Relaxed surfaces of Bi7Pt10O24 (P1)

Miller indices refer to the conventional cell with roughly a = 6.5 Å, b = 5.8 Å, c = 15.7 Å, alpha = 89.2°, beta = 80.6°, gamma = 64.2°. A slab's termination, or an adsorbate's site, needn't be the most stable one. Unless it was free, the lattice is the bulk crystal's, which may come from another functional.

A (001) slab (7 Bi, 24 O and 10 Pt atoms), relaxed in PBEsol with the first 18 atoms held:
41
Lattice="5.8333 0 0 2.8796 5.8845 0 0 0 29.4909" pbc="T T F"
Bi 7.394 5.428 11.687
O 2.543 3.079 11.911
O 5.757 1.829 12.111
O 5.455 4.424 12.725
O 3.375 0.885 13.761
Pt 3.071 2.87 13.817
Pt 6.004 2.865 13.807
Pt 4.524 5.787 13.846
O 2.771 4.85 13.88
O 0.702 1.297 14.946
O 6.271 3.904 15.506
Bi 4.548 0.233 15.675
O 3.604 2.642 15.731
Pt 4.514 4.31 16.372
O 2.553 0.096 16.996
Bi 1.61 2.453 16.992
O 2.767 4.71 17.245
O 5.466 1.428 17.81
O 1.881 1.077 7.942
Bi 2.987 5.867 8.382
O 3.268 3.58 8.711
Pt 1.506 2.747 8.898
O 5.52 2.057 8.961
O 6.688 4.336 9.821
O 3.482 1.1 10.539
Bi 4.496 3.179 10.521
O 3.613 5.674 10.505
Pt 1.676 1.393 11.294
O 6.297 3.744 18.845
Pt 4.542 2.82 18.911
Pt 5.979 5.737 18.915
Pt 3.043 5.755 18.932
O 2.776 1.845 18.986
O 3.631 4.22 20.066
O 0.434 0.88 20.654
Bi 1.563 2.863 20.913
O 6.475 5.504 20.874
Pt 4.452 1.336 21.479
Bi 4.592 5.155 21.943
O 5.418 3.032 22.019
O 2.683 1.54 22.316

A (001) slab (7 Bi, 24 O and 10 Pt atoms), relaxed in PBEsol with the first 18 atoms held:
41
Lattice="5.8333 0 0 2.8796 5.8845 0 0 0 29.4168" pbc="T T F"
O 3.38 4.544 11.722
O 6.07 1.266 12.282
O 3.403 0.004 12.507
Bi 7.227 3.479 12.451
Pt 4.313 1.672 13.148
O 5.232 3.343 13.772
Bi 4.289 5.699 13.768
O 2.567 2.072 14.021
O 2.311 4.675 14.586
O 6.061 1.153 15.586
Pt 4.328 0.184 15.684
Pt 2.837 3.116 15.725
Pt 5.756 3.133 15.691
O 5.463 5.11 15.757
O 3.402 1.544 16.809
O 3.094 4.134 17.441
Bi 1.422 0.491 17.569
O 6.29 2.949 17.58
O 6.169 4.47 7.176
O 3.432 2.959 7.48
Bi 4.26 0.83 7.561
Pt 4.396 4.66 8.018
O 2.372 0.488 8.627
Bi 7.282 3.124 8.558
O 2.58 5.101 8.855
O 5.215 1.757 9.447
O 6.07 4.138 10.503
Pt 2.862 0.247 10.585
Pt 5.799 0.222 10.582
Pt 4.306 3.158 10.599
O 2.543 2.241 10.654
Pt 7.155 4.621 18.201
O 5.339 4.929 18.893
O 5.242 0.336 18.95
Bi 4.361 2.772 18.968
O 2.158 1.692 19.609
O 3.369 3.927 20.509
Pt 7.38 3.263 20.562
O 5.618 2.427 20.77
Bi 0.129 0.144 21.024
O 7.039 4.946 21.498
